Relaxed point defects in SrLu2S4 (Pnma)

Each is one defect in a periodic cell, named by the atoms that it adds and removes. Nearby atoms may have rearranged, and its site needn't be the most stable one. Unless it was free, the lattice is the bulk crystal's, which may come from another functional.

One S vacancy (Lu24S47Sr12, charge +2), relaxed in r2SCAN+rVV10:
83
Lattice="0 -11.6749 0 -11.8559 0 0 0 0 -14.0446" pbc="T T T"
S -4.404 -10.702 -13.787
S -4.395 -6.741 -13.604
S -4.395 -2.99 -13.604
S -1.053 -6.811 -12.963
S -1.053 -2.916 -12.963
S -1.066 -10.701 -12.949
Lu -6.876 -10.701 -12.673
Lu -6.928 -6.803 -12.633
Lu -6.928 -2.925 -12.633
Lu -11.115 -8.76 -12.504
Lu -11.108 -4.863 -12.512
Lu -11.114 -0.966 -12.504
S -9.397 -10.701 -11.732
Sr -3.036 -8.758 -11.688
S -9.418 -6.816 -11.705
Sr -3.011 -4.866 -11.665
S -9.418 -2.911 -11.705
Sr -3.036 -0.974 -11.689
S -6.169 -8.754 -11.038
S -6.23 -4.863 -11.012
S -6.169 -0.972 -11.039
S -0.276 -8.752 -10.053
S -0.269 -4.865 -10.059
S -0.276 -0.977 -10.053
S -3.46 -10.702 -9.355
Sr -9.015 -8.743 -9.362
S -3.471 -6.808 -9.351
S -3.471 -2.922 -9.351
Sr -9.014 -0.986 -9.361
Sr -8.994 -4.865 -9.321
Lu -5.14 -8.741 -8.561
Lu -5.177 -4.865 -8.558
Lu -5.14 -0.988 -8.562
Lu -0.923 -10.702 -8.43
Lu -0.934 -6.796 -8.416
Lu -0.934 -2.933 -8.417
S -6.978 -10.701 -8.279
S -6.954 -6.83 -8.094
S -6.953 -2.898 -8.095
S -10.285 -10.702 -7.381
S -10.315 -6.813 -7.392
S -10.315 -2.917 -7.392
S -1.486 -8.744 -6.653
S -1.486 -0.985 -6.654
S -1.496 -4.864 -6.633
S -4.966 -8.871 -5.862
S -4.905 -4.866 -5.925
S -4.967 -0.861 -5.861
Lu -6.892 -10.703 -5.758
Lu -10.87 -8.748 -5.613
Lu -10.88 -4.865 -5.611
Lu -10.871 -0.982 -5.613
Lu -6.704 -6.813 -5.468
Lu -6.703 -2.918 -5.468
Sr -2.719 -10.703 -4.86
Sr -2.859 -6.812 -4.754
Sr -2.858 -2.918 -4.754
S -8.339 -8.798 -4.578
S -8.36 -4.865 -4.627
S -8.34 -0.933 -4.578
S -11.581 -10.702 -3.983
S -11.563 -6.817 -3.98
S -11.563 -2.913 -3.98
S -5.618 -6.851 -3.029
S -5.617 -2.881 -3.029
S -2.502 -8.789 -2.429
S -2.468 -4.865 -2.392
S -2.502 -0.941 -2.429
Sr -8.987 -10.701 -2.267
Sr -8.814 -6.806 -2.283
Sr -8.814 -2.92 -2.283
Lu -0.792 -6.801 -1.554
Lu -0.792 -2.931 -1.553
Lu -0.825 -10.703 -1.533
Lu -4.982 -4.866 -1.437
Lu -4.858 -8.558 -1.231
Lu -4.858 -1.172 -1.232
S -10.871 -8.752 -1.082
S -10.85 -4.865 -1.091
S -10.871 -0.978 -1.083
S -7.377 -8.788 -0.472
S -7.376 -0.938 -0.473
S -7.439 -4.864 -0.392

One Sr vacancy (Lu24S48Sr11, charge -2), loosely relaxed in r2SCAN+rVV10:
83
Lattice="0 -11.6749 0 -11.8559 0 0 0 0 -14.0446" pbc="T T T"
S -4.436 -10.704 -13.629
S -4.431 -6.807 -13.64
S -4.43 -2.926 -13.639
S -1.044 -10.702 -13.016
S -1.041 -6.802 -12.963
S -1.042 -2.928 -12.962
Lu -6.911 -10.701 -12.65
Lu -6.905 -6.81 -12.653
Lu -6.904 -2.922 -12.654
Lu -11.116 -8.767 -12.501
Lu -11.106 -4.864 -12.486
Lu -11.116 -0.961 -12.503
Sr -3.07 -8.761 -11.758
Sr -3.072 -0.972 -11.756
S -9.422 -10.703 -11.677
S -9.421 -6.813 -11.679
Sr -3.08 -4.869 -11.743
S -9.42 -2.917 -11.68
S -6.253 -8.754 -11.008
S -6.244 -4.865 -11.011
S -6.255 -0.974 -11.011
S -0.323 -8.773 -10.067
S -0.306 -4.865 -10.053
S -0.322 -0.958 -10.067
S -3.5 -10.702 -9.422
S -3.49 -6.812 -9.405
S -3.489 -2.923 -9.406
Sr -9.015 -8.759 -9.322
Sr -9.011 -4.865 -9.327
Sr -9.015 -0.972 -9.321
Lu -5.178 -8.763 -8.56
Lu -5.168 -4.867 -8.567
Lu -5.176 -0.971 -8.564
Lu -1.017 -10.703 -8.357
Lu -0.97 -6.829 -8.4
Lu -0.969 -2.901 -8.4
S -6.974 -10.704 -8.087
S -6.976 -6.798 -8.125
S -6.975 -2.932 -8.124
S -10.35 -10.703 -7.439
S -10.33 -6.804 -7.422
S -10.33 -2.928 -7.421
S -1.486 -8.739 -6.659
S -1.485 -0.992 -6.659
S -1.512 -4.865 -6.624
S -4.888 -8.726 -5.974
S -4.891 -1.006 -5.976
S -4.873 -4.866 -5.946
Lu -10.897 -8.776 -5.637
Lu -10.888 -4.867 -5.635
Lu -10.896 -0.954 -5.636
Lu -6.662 -6.826 -5.493
Lu -6.664 -2.906 -5.491
Lu -6.553 -10.702 -5.437
S -8.355 -8.752 -4.705
Sr -2.836 -6.958 -4.702
S -8.365 -4.868 -4.668
Sr -2.834 -2.772 -4.705
S -8.352 -0.976 -4.705
S -11.399 -10.702 -3.961
S -11.529 -6.819 -3.992
S -11.53 -2.914 -3.992
S -5.74 -10.705 -2.95
S -5.622 -6.814 -3.024
S -5.623 -2.92 -3.024
S -2.433 -4.865 -2.372
Sr -8.774 -10.7 -2.337
S -2.442 -8.718 -2.254
Sr -8.774 -6.823 -2.329
Sr -8.772 -2.906 -2.331
S -2.442 -1.018 -2.254
Lu -0.8 -10.706 -1.662
Lu -0.751 -6.82 -1.553
Lu -0.75 -2.915 -1.552
Lu -4.951 -8.772 -1.401
Lu -4.942 -4.867 -1.397
Lu -4.951 -0.961 -1.401
S -10.806 -8.755 -1.076
S -10.795 -4.867 -1.069
S -10.805 -0.979 -1.077
S -7.447 -8.744 -0.373
S -7.438 -4.867 -0.398
S -7.446 -0.984 -0.371

One Lu vacancy (Lu23S48Sr12, charge -3), relaxed in r2SCAN+rVV10:
83
Lattice="0 -11.6749 0 -11.8559 0 0 0 0 -14.0446" pbc="T T T"
S -4.405 -10.703 -13.606
S -4.407 -6.815 -13.643
S -4.407 -2.916 -13.643
S -1.042 -10.701 -12.998
S -1.045 -6.812 -12.967
S -1.046 -2.915 -12.966
Lu -6.885 -6.82 -12.656
Lu -6.886 -2.908 -12.657
Lu -6.894 -10.702 -12.649
Lu -11.109 -8.762 -12.5
Lu -11.11 -4.862 -12.491
Lu -11.108 -0.964 -12.501
S -9.418 -10.702 -11.684
Sr -3.101 -8.759 -11.708
S -9.419 -6.812 -11.686
Sr -3.097 -4.867 -11.722
S -9.419 -2.915 -11.685
Sr -3.103 -0.973 -11.708
S -6.217 -8.74 -11.029
S -6.247 -4.863 -11.008
S -6.218 -0.988 -11.029
S -0.315 -8.769 -10.063
S -0.32 -4.864 -10.061
S -0.315 -0.961 -10.064
S -3.474 -10.702 -9.364
S -3.499 -6.816 -9.393
S -3.499 -2.916 -9.394
Sr -8.96 -8.784 -9.298
Sr -8.995 -4.865 -9.324
Sr -8.959 -0.946 -9.298
Lu -5.231 -8.817 -8.494
Lu -5.174 -4.866 -8.535
Lu -5.23 -0.914 -8.495
Lu -0.959 -10.703 -8.371
Lu -0.988 -6.829 -8.411
Lu -0.988 -2.899 -8.411
S -6.983 -10.702 -8.162
S -6.988 -6.798 -8.109
S -6.986 -2.931 -8.108
S -10.337 -10.702 -7.415
S -10.355 -6.798 -7.438
S -10.355 -2.931 -7.439
S -1.511 -4.864 -6.656
S -1.472 -8.758 -6.627
S -1.473 -0.97 -6.626
S -4.804 -8.626 -5.971
S -4.804 -1.103 -5.97
S -4.911 -4.865 -5.922
Lu -10.819 -8.746 -5.612
Lu -10.862 -4.863 -5.632
Lu -10.82 -0.983 -5.612
Lu -6.675 -6.899 -5.458
Lu -6.675 -2.828 -5.458
Sr -3.109 -10.701 -4.775
Sr -2.864 -6.806 -4.743
S -8.369 -4.864 -4.667
Sr -2.864 -2.924 -4.744
S -8.431 -8.634 -4.609
S -8.433 -1.095 -4.607
S -11.524 -10.702 -4.011
S -11.61 -6.787 -4.008
S -11.611 -2.941 -4.008
S -5.585 -10.703 -3.015
S -5.607 -6.803 -2.999
S -5.605 -2.929 -2.999
Sr -8.591 -10.7 -2.55
S -2.43 -8.762 -2.357
S -2.433 -0.97 -2.357
Sr -8.779 -6.809 -2.335
S -2.441 -4.864 -2.33
Sr -8.778 -2.918 -2.334
Lu -0.715 -10.706 -1.609
Lu -0.751 -6.825 -1.563
Lu -0.752 -2.906 -1.561
Lu -4.961 -8.803 -1.415
Lu -4.951 -4.866 -1.381
Lu -4.963 -0.927 -1.415
S -10.799 -8.754 -1.081
S -10.816 -4.865 -1.075
S -10.798 -0.978 -1.082
S -7.438 -8.758 -0.387
S -7.438 -4.864 -0.381
S -7.439 -0.97 -0.387

One Lu vacancy (Lu23S48Sr12, charge -2, atomic moments summing to 0.7 μB), relaxed in r2SCAN+rVV10:
83
Lattice="0 -11.6749 0 -11.8559 0 0 0 0 -14.0446" pbc="T T T"
S -4.412 -10.703 -13.61
S -4.416 -6.823 -13.626
S -4.417 -2.911 -13.631
S -1.041 -10.701 -12.996
S -1.043 -6.813 -12.964
S -1.043 -2.914 -12.964
Lu -6.908 -10.703 -12.668
Lu -6.896 -6.822 -12.651
Lu -6.895 -2.907 -12.649
Lu -11.105 -8.764 -12.506
Lu -11.108 -4.864 -12.494
Lu -11.105 -0.962 -12.504
S -9.416 -10.701 -11.672
Sr -3.088 -8.762 -11.722
S -9.419 -6.812 -11.682
Sr -3.09 -4.866 -11.736
S -9.419 -2.915 -11.683
Sr -3.089 -0.97 -11.722
S -6.228 -8.768 -11.004
S -6.246 -4.865 -11.009
S -6.226 -0.962 -11.006
S -0.318 -8.765 -10.062
S -0.317 -4.865 -10.063
S -0.319 -0.961 -10.06
S -3.473 -10.701 -9.366
S -3.489 -6.801 -9.405
S -3.49 -2.924 -9.403
Sr -9.004 -8.754 -9.311
Sr -9.001 -4.863 -9.325
Sr -9.001 -0.973 -9.312
Lu -5.167 -8.762 -8.499
Lu -5.175 -4.866 -8.542
Lu -5.168 -0.964 -8.5
Lu -0.958 -10.697 -8.379
Lu -0.982 -6.821 -8.411
Lu -0.983 -2.909 -8.415
S -6.952 -10.696 -8.239
S -6.983 -6.806 -8.114
S -6.982 -2.919 -8.111
S -10.315 -10.705 -7.41
S -10.356 -6.798 -7.432
S -10.357 -2.931 -7.433
S -1.516 -4.864 -6.652
S -1.484 -8.757 -6.629
S -1.489 -0.969 -6.63
S -4.827 -8.652 -5.968
S -4.813 -1.076 -5.965
S -4.91 -4.868 -5.928
Lu -10.821 -8.741 -5.601
Lu -10.869 -4.865 -5.628
Lu -10.823 -0.989 -5.605
Lu -6.692 -6.888 -5.456
Lu -6.687 -2.846 -5.455
Sr -3.073 -10.697 -4.755
Sr -2.862 -6.805 -4.728
S -8.371 -4.864 -4.667
Sr -2.859 -2.925 -4.728
S -8.428 -8.641 -4.612
S -8.426 -1.091 -4.619
S -11.527 -10.704 -4.012
S -11.614 -6.786 -4.006
S -11.612 -2.942 -4.006
S -5.586 -10.704 -3.02
S -5.609 -6.799 -3.004
S -5.608 -2.936 -3.002
Sr -8.606 -10.701 -2.546
S -2.435 -8.764 -2.355
S -2.436 -0.969 -2.357
Sr -8.783 -6.812 -2.332
S -2.441 -4.864 -2.323
Sr -8.78 -2.918 -2.331
Lu -0.715 -10.705 -1.605
Lu -0.751 -6.827 -1.557
Lu -0.751 -2.904 -1.556
Lu -4.962 -8.795 -1.414
Lu -4.948 -4.869 -1.374
Lu -4.961 -0.934 -1.413
S -10.798 -8.757 -1.084
S -10.817 -4.865 -1.077
S -10.796 -0.977 -1.083
S -7.441 -8.759 -0.385
S -7.438 -4.864 -0.371
S -7.441 -0.973 -0.387

One interstitial S atom (Lu24S49Sr12, charge -2), relaxed in r2SCAN+rVV10:
85
Lattice="0 -11.6749 0 -11.8559 0 0 0 0 -14.0446" pbc="T T T"
S -4.491 -10.589 -13.555
S -4.406 -6.811 -13.645
S -4.492 -3.029 -13.558
S -0.985 -6.808 -12.954
S -0.975 -10.392 -12.869
S -0.973 -3.225 -12.864
Lu -6.96 -10.719 -12.666
Lu -6.958 -2.902 -12.665
Lu -6.872 -6.809 -12.635
Lu -11.43 -0.969 -12.594
Lu -10.98 -8.708 -12.538
Lu -10.978 -4.908 -12.54
S -9.464 -10.76 -11.709
Sr -3.044 -8.719 -11.719
Sr -3.042 -4.904 -11.72
S -9.463 -2.856 -11.71
S -9.336 -6.809 -11.596
Sr -3.2 -0.974 -11.627
S -6.279 -8.767 -10.984
S -6.278 -4.852 -10.982
S -6.281 -0.971 -10.985
S -0.379 -0.971 -10.074
S -0.238 -8.731 -10.026
S -0.237 -4.889 -10.025
Sr -9.053 -0.973 -9.383
S -3.506 -10.687 -9.323
Sr -9.019 -8.777 -9.32
S -3.482 -6.81 -9.339
Sr -9.021 -4.843 -9.32
S -3.506 -2.932 -9.323
Lu -5.207 -8.751 -8.572
Lu -5.206 -4.869 -8.571
Lu -5.232 -0.972 -8.547
Lu -0.952 -10.681 -8.429
Lu -0.922 -6.81 -8.417
Lu -0.951 -2.938 -8.431
S -6.995 -10.698 -8.056
S -6.992 -6.809 -8.082
S -6.994 -2.92 -8.056
S -10.344 -10.714 -7.411
S -10.306 -6.809 -7.385
S -10.345 -2.905 -7.411
S -1.498 -0.972 -6.693
S -1.49 -8.732 -6.644
S -1.49 -4.887 -6.646
S -4.89 -0.972 -5.951
S -4.898 -8.731 -5.946
S -4.898 -4.889 -5.945
Lu -10.876 -8.764 -5.62
Lu -10.876 -4.855 -5.619
Lu -10.914 -0.972 -5.603
Lu -6.694 -6.809 -5.452
Lu -6.659 -10.707 -5.412
Lu -6.658 -2.912 -5.411
Sr -2.848 -10.639 -4.852
Sr -2.845 -2.978 -4.854
Sr -2.845 -6.808 -4.696
S -8.369 -0.972 -4.656
S -8.361 -8.761 -4.645
S -8.362 -4.858 -4.645
S -11.512 -10.677 -3.983
S -11.561 -6.81 -4.002
S -11.514 -2.941 -3.984
S -5.57 -10.736 -3.001
S -5.637 -6.811 -3.016
S -5.57 -2.885 -3
S -2.363 -0.972 -3.012
S -2.465 -8.757 -2.367
S -2.465 -4.862 -2.365
Sr -8.777 -10.714 -2.271
Sr -8.813 -6.809 -2.295
Sr -8.776 -2.903 -2.272
Lu -0.872 -10.804 -1.531
Lu -0.76 -6.811 -1.537
Lu -0.871 -2.818 -1.528
Lu -4.975 -8.775 -1.382
Lu -4.975 -4.846 -1.38
Lu -4.547 -0.971 -1.335
S -10.827 -8.764 -1.127
S -10.826 -4.856 -1.129
S -10.752 -0.974 -1.1
S -7.476 -8.732 -0.378
S -7.477 -4.887 -0.377
S -7.284 -0.973 -0.432
S -2.136 -0.973 -0.186

One interstitial S atom (Lu24S49Sr12, charge -1, atomic moments summing to 0.6 μB), relaxed in r2SCAN+rVV10:
85
Lattice="0 -11.6749 0 -11.8559 0 0 0 0 -14.0446" pbc="T T T"
S -4.498 -10.596 -13.565
S -4.418 -6.809 -13.635
S -4.493 -3.02 -13.573
S -1.026 -6.809 -12.953
S -0.966 -10.596 -12.856
S -0.969 -3.023 -12.859
Lu -6.931 -10.699 -12.639
Lu -6.898 -6.807 -12.638
Lu -6.928 -2.917 -12.64
Lu -11.053 -8.73 -12.499
Lu -11.052 -4.887 -12.501
Lu -11.119 -0.971 -12.489
S -9.42 -10.711 -11.65
Sr -3.053 -8.746 -11.724
Sr -3.053 -4.877 -11.725
S -9.419 -2.907 -11.653
Sr -3.099 -0.974 -11.717
S -9.381 -6.809 -11.627
S -6.271 -8.747 -10.981
S -6.267 -4.868 -10.981
S -6.246 -0.97 -10.992
S -0.268 -8.739 -10.03
S -0.266 -4.883 -10.03
S -0.296 -0.973 -10.04
S -3.482 -10.699 -9.356
S -3.478 -6.811 -9.361
S -3.483 -2.922 -9.357
Sr -9.005 -8.76 -9.307
Sr -9.006 -4.86 -9.308
Sr -9.003 -0.974 -9.311
Lu -5.183 -8.754 -8.574
Lu -5.182 -4.867 -8.573
Lu -5.187 -0.972 -8.563
Lu -0.945 -10.692 -8.42
Lu -0.94 -6.811 -8.415
Lu -0.945 -2.93 -8.422
S -6.972 -10.699 -8.071
S -6.976 -6.809 -8.085
S -6.971 -2.92 -8.071
S -10.334 -10.708 -7.401
S -10.318 -6.811 -7.391
S -10.334 -2.915 -7.399
S -1.497 -0.974 -6.666
S -1.494 -8.733 -6.641
S -1.494 -4.889 -6.642
S -4.902 -8.735 -5.943
S -4.902 -4.887 -5.943
S -4.892 -0.973 -5.945
Lu -10.875 -8.759 -5.621
Lu -10.874 -4.863 -5.62
Lu -10.895 -0.974 -5.604
Lu -6.703 -6.81 -5.457
Lu -6.678 -10.707 -5.432
Lu -6.676 -2.913 -5.432
Sr -2.865 -10.626 -4.855
Sr -2.86 -2.998 -4.861
Sr -2.853 -6.811 -4.695
S -8.366 -8.756 -4.643
S -8.367 -4.864 -4.643
S -8.368 -0.973 -4.65
S -11.503 -10.68 -3.981
S -11.56 -6.811 -3.989
S -11.505 -2.942 -3.982
S -5.607 -10.712 -3.004
S -5.639 -6.812 -3.021
S -5.61 -2.907 -3.004
S -2.363 -0.98 -2.987
S -2.463 -8.769 -2.361
S -2.466 -4.849 -2.361
Sr -8.779 -10.703 -2.282
Sr -8.811 -6.807 -2.285
Sr -8.781 -2.913 -2.281
Lu -0.805 -10.76 -1.548
Lu -0.776 -6.805 -1.542
Lu -0.816 -2.849 -1.545
Lu -4.975 -8.754 -1.371
Lu -4.978 -4.865 -1.375
Lu -4.816 -0.971 -1.359
S -10.839 -8.759 -1.085
S -10.84 -4.857 -1.086
S -10.773 -0.973 -1.074
S -2.325 -0.953 -0.553
S -7.475 -8.74 -0.377
S -7.475 -4.876 -0.375
S -7.375 -0.971 -0.392

One interstitial Sr atom (Lu24S48Sr13, charge +2), loosely relaxed in r2SCAN+rVV10:
85
Lattice="0 -11.6749 0 -11.8559 0 0 0 0 -14.0446" pbc="T T T"
Sr -9.415 -2.903 -14.028
S -4.433 -10.694 -13.681
S -4.437 -6.791 -13.684
S -4.288 -2.903 -13.68
S -1.109 -10.631 -12.957
S -1.109 -6.847 -12.954
S -0.92 -2.907 -12.957
Lu -6.903 -10.666 -12.663
Lu -6.904 -6.826 -12.66
Lu -11.098 -8.736 -12.469
Lu -6.591 -2.905 -12.472
Lu -11.256 -5.024 -12.319
Lu -11.263 -0.782 -12.325
S -9.419 -10.693 -11.666
Sr -3.141 -8.745 -11.733
S -9.415 -6.796 -11.661
Sr -3.091 -4.878 -11.719
Sr -3.087 -0.938 -11.715
S -9.354 -2.91 -11.393
S -6.24 -8.746 -11.021
S -6.165 -4.938 -10.996
S -6.164 -0.876 -10.994
S -0.307 -8.745 -10.038
S -0.362 -4.855 -9.983
S -0.357 -0.956 -9.984
S -3.47 -10.672 -9.376
S -3.468 -6.82 -9.379
S -3.489 -2.911 -9.403
Sr -9.011 -8.747 -9.297
Sr -8.986 -4.881 -9.211
Sr -8.985 -0.935 -9.211
Lu -5.17 -8.745 -8.571
Lu -5.126 -4.885 -8.558
Lu -5.124 -0.939 -8.557
Lu -0.981 -10.657 -8.372
Lu -0.981 -6.832 -8.373
Lu -1.014 -2.903 -8.357
S -6.922 -2.91 -8.164
S -6.952 -10.682 -8.107
S -6.955 -6.81 -8.106
S -10.357 -10.671 -7.389
S -10.357 -6.815 -7.392
S -10.378 -2.907 -7.393
S -1.511 -8.743 -6.59
S -1.539 -4.856 -6.609
S -1.54 -0.955 -6.608
S -4.868 -8.747 -5.944
S -4.866 -4.87 -5.943
S -4.861 -0.945 -5.944
Lu -10.877 -8.739 -5.6
Lu -10.925 -4.872 -5.64
Lu -6.596 -2.903 -5.592
Lu -10.927 -0.942 -5.642
Lu -6.669 -10.667 -5.49
Lu -6.669 -6.83 -5.489
S -8.354 -4.874 -4.828
S -8.359 -0.941 -4.826
Sr -2.857 -10.684 -4.722
S -8.363 -8.748 -4.652
Sr -2.859 -6.802 -4.724
Sr -2.858 -2.906 -4.724
S -11.541 -10.691 -3.965
S -11.545 -6.793 -3.962
S -11.495 -2.906 -3.956
S -5.621 -2.903 -3.077
S -5.661 -10.702 -3.031
S -5.658 -6.782 -3.028
Sr -8.654 -2.909 -2.848
S -2.491 -8.74 -2.384
S -2.442 -4.86 -2.387
S -2.44 -0.951 -2.385
Sr -8.792 -10.688 -2.324
Sr -8.793 -6.797 -2.326
Lu -0.802 -10.632 -1.563
Lu -0.803 -6.85 -1.559
Lu -0.843 -2.907 -1.571
Lu -4.999 -8.743 -1.403
Lu -4.931 -4.853 -1.43
Lu -4.931 -0.948 -1.431
S -10.835 -8.741 -1.06
S -10.886 -4.938 -1.052
S -10.89 -0.87 -1.054
S -7.481 -8.743 -0.397
S -7.382 -4.795 -0.375
S -7.381 -1.021 -0.373

One interstitial Lu atom (Lu25S48Sr12, charge +3), relaxed in r2SCAN+rVV10:
85
Lattice="0 -11.6749 0 -11.8559 0 0 0 0 -14.0446" pbc="T T T"
S -4.407 -10.863 -13.684
S -4.407 -2.755 -13.684
S -4.367 -6.81 -13.648
S -1.068 -10.746 -13.043
S -1.043 -6.808 -12.977
S -1.069 -2.87 -13.044
Lu -6.921 -10.706 -12.599
Lu -6.85 -6.809 -12.644
Lu -6.921 -2.911 -12.6
Lu -11.087 -8.704 -12.461
Lu -11.088 -4.912 -12.46
Lu -11.006 -0.971 -12.496
S -9.426 -10.684 -11.679
Sr -3.091 -8.759 -11.692
S -9.39 -6.808 -11.693
Sr -3.091 -4.865 -11.691
S -9.425 -2.933 -11.679
Sr -3.151 -0.977 -11.133
S -6.187 -8.774 -11.019
S -6.186 -4.842 -11.018
S -6.225 -0.971 -10.959
S -0.355 -8.784 -10.092
S -0.355 -4.834 -10.092
S -0.329 -0.973 -10.082
S -3.492 -6.811 -9.384
Sr -8.999 -8.75 -9.323
Sr -8.997 -4.869 -9.322
Sr -8.999 -0.973 -9.318
S -3.497 -10.673 -9.19
S -3.497 -2.946 -9.184
Lu -5.191 -8.727 -8.537
Lu -5.19 -4.894 -8.537
Lu -0.927 -10.696 -8.376
Lu -0.979 -6.809 -8.438
Lu -0.926 -2.923 -8.375
Lu -5.257 -0.971 -8.434
S -6.992 -10.683 -8.097
S -6.992 -6.81 -8.095
S -6.991 -2.934 -8.096
S -10.346 -6.81 -7.465
S -10.309 -10.689 -7.433
S -10.308 -2.931 -7.431
S -1.492 -8.739 -6.646
S -1.492 -4.88 -6.644
S -1.475 -0.972 -6.618
S -4.897 -8.748 -5.926
S -4.896 -4.873 -5.926
S -4.92 -0.973 -5.862
Lu -10.864 -8.717 -5.668
Lu -10.863 -4.903 -5.667
Lu -10.823 -0.972 -5.692
Lu -6.727 -10.676 -5.486
Lu -6.68 -6.809 -5.468
Lu -6.727 -2.945 -5.485
Sr -2.863 -10.668 -4.816
Sr -2.863 -2.951 -4.817
S -8.377 -8.737 -4.653
Sr -2.833 -6.81 -4.747
S -8.378 -4.882 -4.653
S -8.357 -0.972 -4.626
S -11.514 -10.704 -4.071
S -11.515 -2.915 -4.07
S -11.528 -6.81 -3.986
S -5.654 -10.612 -3.055
S -5.65 -3.009 -3.055
S -5.59 -6.811 -3.013
S -2.476 -0.972 -2.45
S -2.418 -8.765 -2.373
S -2.418 -4.856 -2.373
Sr -8.755 -10.67 -2.329
Sr -8.697 -6.808 -2.297
Sr -8.755 -2.945 -2.329
Lu -0.562 -10.528 -1.726
Lu -0.564 -3.093 -1.725
Lu -0.749 -6.811 -1.569
Lu -5.329 -0.973 -1.582
Lu -4.927 -8.729 -1.392
Lu -4.926 -4.892 -1.391
S -10.884 -0.973 -1.108
S -10.741 -8.711 -1.046
S -10.741 -4.909 -1.046
S -7.38 -8.782 -0.358
S -7.379 -4.835 -0.359
S -7.582 -0.971 -0.346
Lu -2.516 -0.969 -0.007

One interstitial Lu atom (Lu25S48Sr12, charge +2, atomic moments summing to 0.5 μB), relaxed in r2SCAN+rVV10:
85
Lattice="0 -11.6749 0 -11.8559 0 0 0 0 -14.0446" pbc="T T T"
Lu -2.517 -0.967 -14.039
S -4.407 -10.832 -13.663
S -4.405 -2.786 -13.67
S -4.382 -6.811 -13.636
S -1.071 -10.711 -13.051
S -1.045 -6.809 -12.97
S -1.075 -2.903 -13.05
Lu -6.923 -10.713 -12.607
Lu -6.868 -6.808 -12.635
Lu -6.923 -2.907 -12.61
Lu -11.099 -8.728 -12.484
Lu -11.101 -4.887 -12.481
Lu -11.074 -0.97 -12.505
S -9.43 -10.7 -11.674
Sr -3.079 -8.762 -11.707
S -9.411 -6.807 -11.697
Sr -3.08 -4.864 -11.707
S -9.429 -2.92 -11.679
Sr -3.121 -0.978 -11.137
S -6.192 -8.773 -11.014
S -6.19 -4.841 -11.012
S -6.208 -0.973 -10.962
S -0.343 -8.78 -10.088
S -0.345 -4.839 -10.088
S -0.329 -0.973 -10.068
S -3.501 -6.811 -9.39
Sr -8.998 -8.752 -9.345
Sr -8.995 -4.868 -9.346
Sr -8.998 -0.973 -9.334
S -3.509 -10.67 -9.195
S -3.509 -2.951 -9.191
Lu -5.2 -8.722 -8.54
Lu -5.2 -4.899 -8.538
Lu -0.936 -10.691 -8.382
Lu -0.985 -6.81 -8.442
Lu -0.936 -2.928 -8.38
Lu -5.262 -0.973 -8.438
S -6.995 -10.683 -8.099
S -7.002 -6.809 -8.093
S -6.994 -2.937 -8.099
S -10.352 -6.81 -7.468
S -10.318 -10.689 -7.436
S -10.317 -2.931 -7.436
S -1.488 -8.739 -6.639
S -1.488 -4.88 -6.638
S -1.475 -0.972 -6.616
S -4.892 -8.749 -5.93
S -4.892 -4.871 -5.928
S -4.907 -0.973 -5.867
Lu -10.855 -8.716 -5.662
Lu -10.855 -4.903 -5.662
Lu -10.824 -0.972 -5.682
Lu -6.717 -10.681 -5.487
Lu -6.675 -6.81 -5.469
Lu -6.717 -2.938 -5.487
Sr -2.865 -10.671 -4.795
Sr -2.864 -2.946 -4.797
S -8.365 -8.742 -4.651
Sr -2.84 -6.809 -4.735
S -8.364 -4.877 -4.652
S -8.355 -0.972 -4.628
S -11.511 -10.697 -4.07
S -11.511 -2.923 -4.068
S -11.538 -6.809 -3.988
S -5.651 -10.619 -3.056
S -5.656 -3.006 -3.056
S -5.598 -6.81 -3.014
S -2.431 -0.973 -2.463
S -2.417 -8.757 -2.377
S -2.416 -4.863 -2.378
Sr -8.756 -10.678 -2.312
Sr -8.709 -6.807 -2.295
Sr -8.758 -2.937 -2.314
Lu -0.579 -10.539 -1.712
Lu -0.583 -3.077 -1.711
Lu -0.745 -6.809 -1.55
Lu -5.252 -0.975 -1.551
Lu -4.925 -8.734 -1.383
Lu -4.922 -4.886 -1.381
S -10.735 -8.711 -1.065
S -10.737 -4.906 -1.064
S -10.874 -0.971 -1.105
S -7.384 -8.774 -0.36
S -7.382 -4.845 -0.362
S -7.549 -0.971 -0.354
